Relaxed structures from a DFT study of these cases:
- GeH4 adsorbed on bare Si(100), with buckled dimers (p(2×2))
- the reaction GeH4 → GeH3* + H* on bare Si(100), with buckled dimers (p(2×2))

They can include metastable forms and reference structures, such as a clean host or a free molecule. Learned potentials proposed many of the starting structures, and made any amorphous part.

A slab (GeH20Si56), relaxed in r2SCAN+rVV10 with the first 32 atoms held:
77
Lattice="10.8715 0 0 0 10.8715 0 0 0 27.5" pbc="T T F"
H 0.814 0.798 6.007
H 6.227 0.815 6
H 1.92 1.904 6.007
H 7.338 1.927 6
H 3.515 3.532 6.007
H 8.969 3.509 6
H 4.622 4.638 6.007
H 10.08 4.62 6
H 6.25 6.233 6.007
H 0.791 6.251 6
H 7.356 7.339 6.007
H 1.903 7.362 6
H 3.533 8.945 6
H 8.951 8.968 6.007
H 4.644 10.056 6
H 10.057 10.074 6.007
Si 0 0 6.928
Si 5.436 0 6.928
Si 2.718 2.718 6.928
Si 8.154 2.718 6.928
Si 0 5.436 6.928
Si 5.436 5.436 6.928
Si 2.718 8.154 6.928
Si 8.154 8.154 6.928
Si 4.077 1.359 8.287
Si 9.513 1.359 8.287
Si 1.359 4.077 8.287
Si 6.795 4.077 8.287
Si 4.077 6.795 8.287
Si 9.513 6.795 8.287
Si 1.359 9.513 8.287
Si 6.795 9.513 8.287
Si 8.141 0.009 9.644
Si 5.48 2.673 9.645
Si 10.824 2.766 9.638
Si 2.709 5.449 9.644
Si 8.165 5.425 9.643
Si 0.046 8.11 9.645
Si 5.392 8.198 9.643
Si 2.729 10.861 9.644
Si 1.334 1.384 10.894
Si 4.098 4.059 10.905
Si 6.775 6.815 10.902
Si 9.531 9.492 10.905
Si 6.813 1.334 11.101
Si 9.492 4.098 11.098
Si 1.384 6.776 11.101
Si 4.058 9.531 11.099
Si 10.87 0.003 12.218
Si 2.715 2.72 12.218
Si 5.444 5.433 12.232
Si 8.157 8.146 12.232
Si 8.161 2.707 12.502
Si 0.012 5.429 12.502
Si 2.722 8.158 12.512
Si 5.432 10.868 12.512
Si 4.045 1.509 13.732
Si 1.209 9.544 13.732
Si 9.679 1.367 13.762
Si 1.351 3.911 13.762
Si 6.651 4.056 13.758
Si 4.23 6.788 13.763
Si 9.533 6.938 13.758
Si 6.802 9.36 13.763
Si 3.409 4.724 14.481
Si 7.487 6.103 14.487
Si 8.866 10.181 14.481
Si 2.052 0.666 14.659
Si 4.977 3.147 15.191
Si 5.918 7.672 15.201
Si 10.442 8.612 15.191
Si 0.409 2.31 15.275
H 2.472 0.246 16.335
H 3.067 8.713 16.299
H 4.877 10.522 16.296
Ge 3.56 10.03 16.854
H 3.451 10.142 18.365

A slab (GeH20Si56), relaxed in r2SCAN+rVV10 with the first 32 atoms held:
77
Lattice="10.8715 0 0 0 10.8715 0 0 0 27.5" pbc="T T F"
H 0.814 0.798 6.007
H 6.227 0.815 6
H 1.92 1.904 6.007
H 7.338 1.927 6
H 3.515 3.532 6.007
H 8.969 3.509 6
H 4.622 4.638 6.007
H 10.08 4.62 6
H 6.25 6.233 6.007
H 0.791 6.251 6
H 7.356 7.339 6.007
H 1.903 7.362 6
H 3.533 8.945 6
H 8.951 8.968 6.007
H 4.644 10.056 6
H 10.057 10.074 6.007
Si 0 0 6.928
Si 5.436 0 6.928
Si 2.718 2.718 6.928
Si 8.154 2.718 6.928
Si 0 5.436 6.928
Si 5.436 5.436 6.928
Si 2.718 8.154 6.928
Si 8.154 8.154 6.928
Si 4.077 1.359 8.287
Si 9.513 1.359 8.287
Si 1.359 4.077 8.287
Si 6.795 4.077 8.287
Si 4.077 6.795 8.287
Si 9.513 6.795 8.287
Si 1.359 9.513 8.287
Si 6.795 9.513 8.287
Si 8.141 0.009 9.645
Si 5.48 2.673 9.644
Si 10.824 2.766 9.638
Si 2.709 5.449 9.645
Si 8.165 5.425 9.643
Si 0.045 8.11 9.645
Si 5.392 8.198 9.642
Si 2.729 10.861 9.644
Si 1.334 1.385 10.893
Si 4.097 4.058 10.904
Si 6.775 6.815 10.902
Si 9.532 9.493 10.904
Si 6.813 1.335 11.101
Si 9.492 4.098 11.098
Si 1.384 6.777 11.101
Si 4.058 9.532 11.099
Si 10.87 0.004 12.217
Si 2.715 2.72 12.218
Si 5.444 5.433 12.232
Si 8.157 8.147 12.231
Si 8.16 2.708 12.502
Si 0.011 5.43 12.502
Si 2.722 8.158 12.512
Si 5.432 10.868 12.512
Si 4.046 1.509 13.733
Si 1.209 9.544 13.733
Si 9.678 1.367 13.76
Si 1.351 3.912 13.761
Si 6.651 4.057 13.759
Si 4.229 6.788 13.763
Si 9.532 6.939 13.758
Si 6.801 9.36 13.763
Si 3.409 4.725 14.482
Si 7.483 6.107 14.486
Si 8.865 10.181 14.482
Si 2.05 0.668 14.655
Si 4.977 3.148 15.192
Si 5.914 7.675 15.202
Si 10.442 8.613 15.191
Si 0.406 2.312 15.271
H 2.464 0.255 16.342
H 3.06 8.719 16.358
H 4.871 10.524 16.358
Ge 3.539 10.049 16.896
H 3.407 10.182 18.404

A slab (GeH20Si56), relaxed in r2SCAN+rVV10 with the first 32 atoms held:
77
Lattice="10.8715 0 0 0 10.8715 0 0 0 27.5" pbc="T T F"
H 0.814 0.798 6.007
H 6.227 0.815 6
H 1.92 1.904 6.007
H 7.338 1.927 6
H 3.515 3.532 6.007
H 8.969 3.509 6
H 4.622 4.638 6.007
H 10.08 4.62 6
H 6.25 6.233 6.007
H 0.791 6.251 6
H 7.356 7.339 6.007
H 1.903 7.362 6
H 3.533 8.945 6
H 8.951 8.968 6.007
H 4.644 10.056 6
H 10.057 10.074 6.007
Si 0 0 6.928
Si 5.436 0 6.928
Si 2.718 2.718 6.928
Si 8.154 2.718 6.928
Si 0 5.436 6.928
Si 5.436 5.436 6.928
Si 2.718 8.154 6.928
Si 8.154 8.154 6.928
Si 4.077 1.359 8.287
Si 9.513 1.359 8.287
Si 1.359 4.077 8.287
Si 6.795 4.077 8.287
Si 4.077 6.795 8.287
Si 9.513 6.795 8.287
Si 1.359 9.513 8.287
Si 6.795 9.513 8.287
Si 8.143 0.011 9.644
Si 5.484 2.67 9.638
Si 10.828 2.763 9.644
Si 2.708 5.447 9.644
Si 8.167 5.427 9.644
Si 0.045 8.11 9.643
Si 5.39 8.198 9.644
Si 2.727 10.859 9.644
Si 1.338 1.377 10.904
Si 4.103 4.052 10.894
Si 6.775 6.814 10.903
Si 9.533 9.493 10.902
Si 6.816 1.338 11.099
Si 9.494 4.101 11.101
Si 1.378 6.777 11.098
Si 4.053 9.532 11.1
Si 10.865 0.003 12.233
Si 2.72 2.716 12.216
Si 5.438 5.433 12.219
Si 8.15 8.161 12.228
Si 5.426 0.006 12.503
Si 8.147 2.729 12.503
Si 0.003 5.441 12.51
Si 2.715 8.15 12.511
Si 1.389 3.928 13.73
Si 4.23 6.768 13.733
Si 9.659 1.381 13.76
Si 4.084 1.524 13.76
Si 6.629 4.068 13.763
Si 9.503 6.947 13.759
Si 6.778 9.367 13.757
Si 1.208 9.519 13.764
Si 2.027 0.711 14.483
Si 7.441 6.126 14.482
Si 8.827 10.203 14.486
Si 3.384 4.773 14.647
Si 0.461 2.291 15.193
Si 5.867 7.697 15.194
Si 10.392 8.631 15.199
Si 5.023 3.129 15.27
H 2.966 5.173 16.33
H 0.549 5.739 16.393
H 2.337 7.563 16.393
Ge 1.884 6.22 16.919
H 2.05 6.056 18.421

A slab (GeH20Si56), relaxed in r2SCAN+rVV10 with the first 32 atoms held:
77
Lattice="10.8715 0 0 0 10.8715 0 0 0 27.5" pbc="T T F"
H 0.814 0.798 6.007
H 6.227 0.815 6
H 1.92 1.904 6.007
H 7.338 1.927 6
H 3.515 3.532 6.007
H 8.969 3.509 6
H 4.622 4.638 6.007
H 10.08 4.62 6
H 6.25 6.233 6.007
H 0.791 6.251 6
H 7.356 7.339 6.007
H 1.903 7.362 6
H 3.533 8.945 6
H 8.951 8.968 6.007
H 4.644 10.056 6
H 10.057 10.074 6.007
Si 0 0 6.928
Si 5.436 0 6.928
Si 2.718 2.718 6.928
Si 8.154 2.718 6.928
Si 0 5.436 6.928
Si 5.436 5.436 6.928
Si 2.718 8.154 6.928
Si 8.154 8.154 6.928
Si 4.077 1.359 8.287
Si 9.513 1.359 8.287
Si 1.359 4.077 8.287
Si 6.795 4.077 8.287
Si 4.077 6.795 8.287
Si 9.513 6.795 8.287
Si 1.359 9.513 8.287
Si 6.795 9.513 8.287
Si 8.142 0.004 9.65
Si 5.477 2.683 9.643
Si 10.829 2.761 9.637
Si 2.715 5.448 9.65
Si 8.174 5.416 9.634
Si 0.036 8.113 9.644
Si 5.387 8.203 9.638
Si 2.721 10.869 9.649
Si 1.329 1.389 10.913
Si 4.09 4.049 10.927
Si 6.78 6.81 10.874
Si 9.541 9.5 10.927
Si 6.808 1.341 11.086
Si 9.498 4.091 11.092
Si 1.378 6.781 11.086
Si 4.054 9.536 11.094
Si 5.458 5.452 12.22
Si 8.138 8.132 12.22
Si 2.722 2.708 12.254
Si 0.01 10.868 12.254
Si 5.401 0.04 12.495
Si 8.173 2.691 12.487
Si 0.028 5.416 12.487
Si 2.678 8.189 12.495
Si 6.659 4.031 13.736
Si 4.141 6.762 13.699
Si 9.559 6.931 13.736
Si 6.827 9.449 13.699
Si 9.685 1.382 13.785
Si 3.987 1.466 13.775
Si 1.336 3.905 13.786
Si 1.253 9.603 13.775
Si 3.397 4.691 14.478
Si 7.602 5.988 14.512
Si 8.898 10.193 14.478
Si 5.94 7.649 14.933
Si 2.175 0.544 14.982
Si 4.983 3.135 15.159
Si 10.455 8.607 15.159
Si 0.454 2.264 15.265
H 2.628 0.09 16.332
Ge 5.453 8.138 17.202
H 4.39 9.229 17.218
H 4.912 6.9 17.909
H 6.7 8.64 17.919

A slab (GeH20Si56), relaxed in r2SCAN+rVV10 with the first 32 atoms held:
77
Lattice="10.8715 0 0 0 10.8715 0 0 0 27.5" pbc="T T F"
H 0.814 0.798 6.007
H 6.227 0.815 6
H 1.92 1.904 6.007
H 7.338 1.927 6
H 3.515 3.532 6.007
H 8.969 3.509 6
H 4.622 4.638 6.007
H 10.08 4.62 6
H 6.25 6.233 6.007
H 0.791 6.251 6
H 7.356 7.339 6.007
H 1.903 7.362 6
H 3.533 8.945 6
H 8.951 8.968 6.007
H 4.644 10.056 6
H 10.057 10.074 6.007
Si 0 0 6.928
Si 5.436 0 6.928
Si 2.718 2.718 6.928
Si 8.154 2.718 6.928
Si 0 5.436 6.928
Si 5.436 5.436 6.928
Si 2.718 8.154 6.928
Si 8.154 8.154 6.928
Si 4.077 1.359 8.287
Si 9.513 1.359 8.287
Si 1.359 4.077 8.287
Si 6.795 4.077 8.287
Si 4.077 6.795 8.287
Si 9.513 6.795 8.287
Si 1.359 9.513 8.287
Si 6.795 9.513 8.287
Si 8.143 0.011 9.644
Si 5.484 2.67 9.639
Si 10.828 2.764 9.644
Si 2.708 5.446 9.644
Si 8.167 5.427 9.644
Si 0.044 8.109 9.642
Si 5.39 8.198 9.644
Si 2.727 10.86 9.644
Si 1.34 1.381 10.904
Si 4.102 4.052 10.894
Si 6.777 6.817 10.903
Si 9.534 9.494 10.902
Si 6.816 1.338 11.098
Si 9.494 4.1 11.1
Si 1.377 6.776 11.098
Si 4.052 9.532 11.1
Si 10.867 0.005 12.229
Si 2.72 2.72 12.222
Si 5.439 5.434 12.216
Si 8.152 8.162 12.231
Si 5.425 0.007 12.503
Si 8.149 2.726 12.503
Si 0.003 5.438 12.509
Si 2.713 8.151 12.509
Si 1.384 3.926 13.74
Si 4.226 6.766 13.728
Si 9.66 1.376 13.759
Si 4.084 1.524 13.762
Si 6.63 4.067 13.76
Si 9.504 6.945 13.762
Si 6.775 9.367 13.759
Si 1.206 9.52 13.76
Si 2.025 0.712 14.481
Si 7.441 6.125 14.479
Si 8.825 10.196 14.485
Si 3.383 4.772 14.645
Si 0.456 2.286 15.202
Si 5.863 7.693 15.191
Si 10.396 8.629 15.2
Si 5.024 3.13 15.267
H 3.015 5.19 16.341
H 2.438 7.607 16.427
H 0.631 5.813 16.592
Ge 2.015 6.27 16.995
H 2.3 6.117 18.48

A slab (GeH20Si56), relaxed in r2SCAN+rVV10 with the first 32 atoms held:
77
Lattice="10.8715 0 0 0 10.8715 0 0 0 27.5" pbc="T T F"
H 0.814 0.798 6.007
H 6.227 0.815 6
H 1.92 1.904 6.007
H 7.338 1.927 6
H 3.515 3.532 6.007
H 8.969 3.509 6
H 4.622 4.638 6.007
H 10.08 4.62 6
H 6.25 6.233 6.007
H 0.791 6.251 6
H 7.356 7.339 6.007
H 1.903 7.362 6
H 3.533 8.945 6
H 8.951 8.968 6.007
H 4.644 10.056 6
H 10.057 10.074 6.007
Si 0 0 6.928
Si 5.436 0 6.928
Si 2.718 2.718 6.928
Si 8.154 2.718 6.928
Si 0 5.436 6.928
Si 5.436 5.436 6.928
Si 2.718 8.154 6.928
Si 8.154 8.154 6.928
Si 4.077 1.359 8.287
Si 9.513 1.359 8.287
Si 1.359 4.077 8.287
Si 6.795 4.077 8.287
Si 4.077 6.795 8.287
Si 9.513 6.795 8.287
Si 1.359 9.513 8.287
Si 6.795 9.513 8.287
Si 8.14 0.019 9.646
Si 5.475 2.682 9.645
Si 10.827 2.763 9.641
Si 8.176 5.414 9.642
Si 2.699 5.45 9.645
Si 0.037 8.115 9.645
Si 5.401 8.189 9.639
Si 2.726 10.863 9.645
Si 1.335 1.383 10.904
Si 4.087 4.063 10.908
Si 6.785 6.803 10.894
Si 9.528 9.502 10.908
Si 6.822 1.36 11.101
Si 9.502 4.088 11.109
Si 1.36 6.768 11.101
Si 4.064 9.525 11.084
Si 0.002 0.003 12.235
Si 2.716 2.717 12.234
Si 5.486 5.39 12.218
Si 8.201 8.101 12.214
Si 5.429 0.009 12.48
Si 8.149 2.733 12.533
Si 10.858 5.44 12.532
Si 2.71 8.16 12.482
Si 4.157 6.713 13.7
Si 6.877 9.43 13.692
Si 9.673 1.37 13.776
Si 4.082 1.502 13.756
Si 1.349 3.917 13.776
Si 6.726 4.179 13.793
Si 9.411 6.863 13.79
Si 1.217 9.509 13.757
Si 2.024 0.695 14.485
Si 3.437 4.645 14.49
Si 8.944 10.152 14.486
Si 6.218 7.37 14.617
Si 0.457 2.261 15.232
Si 5.058 3.144 15.167
Si 7.819 5.773 15.201
Si 10.443 8.532 15.163
H 3.849 9.592 15.962
H 5.645 7.915 16.344
Ge 4.895 9.16 16.978
H 5.962 10.216 17.197
H 4.281 8.64 18.266

A slab (GeH20Si56), relaxed in r2SCAN+rVV10 with the first 32 atoms held:
77
Lattice="10.8715 0 0 0 10.8715 0 0 0 27.5" pbc="T T F"
H 0.814 0.798 6.007
H 6.227 0.815 6
H 1.92 1.904 6.007
H 7.338 1.927 6
H 3.515 3.532 6.007
H 8.969 3.509 6
H 4.622 4.638 6.007
H 10.08 4.62 6
H 6.25 6.233 6.007
H 0.791 6.251 6
H 7.356 7.339 6.007
H 1.903 7.362 6
H 3.533 8.945 6
H 8.951 8.968 6.007
H 4.644 10.056 6
H 10.057 10.074 6.007
Si 0 0 6.928
Si 5.436 0 6.928
Si 2.718 2.718 6.928
Si 8.154 2.718 6.928
Si 0 5.436 6.928
Si 5.436 5.436 6.928
Si 2.718 8.154 6.928
Si 8.154 8.154 6.928
Si 4.077 1.359 8.287
Si 9.513 1.359 8.287
Si 1.359 4.077 8.287
Si 6.795 4.077 8.287
Si 4.077 6.795 8.287
Si 9.513 6.795 8.287
Si 1.359 9.513 8.287
Si 6.795 9.513 8.287
Si 8.144 0.012 9.647
Si 5.478 2.679 9.644
Si 10.826 2.764 9.642
Si 2.706 5.446 9.646
Si 8.172 5.418 9.64
Si 0.039 8.112 9.644
Si 5.393 8.197 9.637
Si 2.725 10.865 9.645
Si 1.335 1.384 10.905
Si 4.097 4.061 10.911
Si 6.779 6.811 10.885
Si 9.53 9.493 10.912
Si 6.82 1.35 11.096
Si 9.497 4.093 11.107
Si 1.369 6.77 11.096
Si 4.058 9.531 11.091
Si 0.002 0.001 12.236
Si 2.719 2.716 12.236
Si 5.471 5.416 12.213
Si 8.174 8.119 12.213
Si 5.432 0.01 12.489
Si 8.151 2.722 12.519
Si 10.868 5.439 12.52
Si 2.708 8.158 12.489
Si 4.185 6.743 13.702
Si 6.846 9.405 13.702
Si 9.669 1.366 13.772
Si 4.079 1.502 13.765
Si 1.352 3.92 13.772
Si 6.675 4.127 13.758
Si 9.463 6.915 13.759
Si 1.215 9.511 13.765
Si 2.024 0.694 14.504
Si 3.429 4.682 14.491
Si 8.906 10.161 14.492
Si 7.684 5.906 14.94
Si 5.983 7.607 14.962
Si 0.451 2.267 15.228
Si 5.029 3.154 15.186
Si 10.435 8.562 15.186
H 8.037 5.553 16.348
H 4.14 9.408 16.86
Ge 5.229 8.356 17.083
H 4.635 7.204 17.888
H 6.367 8.993 17.873

A slab (GeH20Si56), relaxed in r2SCAN+rVV10 with the first 32 atoms held:
77
Lattice="10.8715 0 0 0 10.8715 0 0 0 27.5" pbc="T T F"
H 0.814 0.798 6.007
H 6.227 0.815 6
H 1.92 1.904 6.007
H 7.338 1.927 6
H 3.515 3.532 6.007
H 8.969 3.509 6
H 4.622 4.638 6.007
H 10.08 4.62 6
H 6.25 6.233 6.007
H 0.791 6.251 6
H 7.356 7.339 6.007
H 1.903 7.362 6
H 3.533 8.945 6
H 8.951 8.968 6.007
H 4.644 10.056 6
H 10.057 10.074 6.007
Si 0 0 6.928
Si 5.436 0 6.928
Si 2.718 2.718 6.928
Si 8.154 2.718 6.928
Si 0 5.436 6.928
Si 5.436 5.436 6.928
Si 2.718 8.154 6.928
Si 8.154 8.154 6.928
Si 4.077 1.359 8.287
Si 9.513 1.359 8.287
Si 1.359 4.077 8.287
Si 6.795 4.077 8.287
Si 4.077 6.795 8.287
Si 9.513 6.795 8.287
Si 1.359 9.513 8.287
Si 6.795 9.513 8.287
Si 8.141 0.004 9.649
Si 5.477 2.683 9.644
Si 10.829 2.76 9.637
Si 2.715 5.448 9.649
Si 8.174 5.416 9.635
Si 0.036 8.113 9.644
Si 5.387 8.203 9.637
Si 2.721 10.869 9.649
Si 1.33 1.389 10.914
Si 4.091 4.049 10.927
Si 6.779 6.81 10.873
Si 9.541 9.499 10.927
Si 6.809 1.34 11.086
Si 9.499 4.091 11.093
Si 1.378 6.78 11.086
Si 4.054 9.536 11.095
Si 5.457 5.454 12.22
Si 8.136 8.133 12.219
Si 2.724 2.708 12.253
Si 0.01 10.867 12.253
Si 5.402 0.04 12.495
Si 8.174 2.69 12.488
Si 0.028 5.416 12.487
Si 2.679 8.188 12.495
Si 6.657 4.029 13.734
Si 4.14 6.763 13.702
Si 9.56 6.933 13.732
Si 6.828 9.45 13.701
Si 9.685 1.381 13.786
Si 3.99 1.468 13.774
Si 1.339 3.906 13.785
Si 1.251 9.6 13.773
Si 3.4 4.69 14.479
Si 7.6 5.989 14.499
Si 8.9 10.191 14.48
Si 5.942 7.649 14.933
Si 2.179 0.54 14.977
Si 4.986 3.134 15.163
Si 10.455 8.604 15.16
Si 0.459 2.261 15.26
H 2.633 0.085 16.327
Ge 5.502 8.087 17.224
H 4.432 9.17 17.309
H 5 6.82 17.906
H 6.773 8.571 17.913

A slab (GeH20Si56, net moment 2 μB), relaxed in r2SCAN+rVV10 with the first 32 atoms held:
77
Lattice="10.8715 0 0 0 10.8715 0 0 0 27.5" pbc="T T F"
H 0.814 0.798 6.007
H 6.227 0.815 6
H 1.92 1.904 6.007
H 7.338 1.927 6
H 3.515 3.532 6.007
H 8.969 3.509 6
H 4.622 4.638 6.007
H 10.08 4.62 6
H 6.25 6.233 6.007
H 0.791 6.251 6
H 7.356 7.339 6.007
H 1.903 7.362 6
H 3.533 8.945 6
H 8.951 8.968 6.007
H 4.644 10.056 6
H 10.057 10.074 6.007
Si 0 0 6.928
Si 5.436 0 6.928
Si 2.718 2.718 6.928
Si 8.154 2.718 6.928
Si 0 5.436 6.928
Si 5.436 5.436 6.928
Si 2.718 8.154 6.928
Si 8.154 8.154 6.928
Si 4.077 1.359 8.287
Si 9.513 1.359 8.287
Si 1.359 4.077 8.287
Si 6.795 4.077 8.287
Si 4.077 6.795 8.287
Si 9.513 6.795 8.287
Si 1.359 9.513 8.287
Si 6.795 9.513 8.287
Si 8.142 0.013 9.646
Si 5.466 2.687 9.646
Si 10.831 2.759 9.637
Si 2.706 5.448 9.646
Si 8.171 5.419 9.64
Si 0.031 8.124 9.646
Si 5.397 8.193 9.64
Si 2.733 10.857 9.643
Si 1.341 1.377 10.895
Si 4.085 4.065 10.93
Si 6.782 6.808 10.895
Si 9.525 9.505 10.93
Si 6.806 1.344 11.083
Si 9.501 4.089 11.094
Si 1.374 6.784 11.083
Si 4.066 9.524 11.097
Si 2.732 2.68 12.234
Si 5.47 5.422 12.229
Si 8.168 8.12 12.229
Si 0.038 10.858 12.234
Si 5.433 0.013 12.495
Si 8.139 2.722 12.489
Si 10.868 5.451 12.489
Si 2.705 8.157 12.495
Si 9.608 1.32 13.726
Si 1.398 3.982 13.726
Si 4.187 6.752 13.719
Si 6.837 9.403 13.719
Si 4.035 1.466 13.76
Si 6.679 4.104 13.756
Si 9.485 6.911 13.756
Si 1.252 9.555 13.76
Si 3.479 4.676 14.492
Si 8.913 10.11 14.492
Si 2.269 0.45 14.941
Si 0.575 2.143 14.908
Si 7.684 5.906 14.861
Si 5.997 7.592 14.971
Si 5.034 3.11 15.155
Si 10.48 8.555 15.155
H 2.606 0.112 16.353
Ge 5.394 8.196 17.183
H 4.314 9.274 17.162
H 4.858 6.974 17.923
H 6.615 8.734 17.922
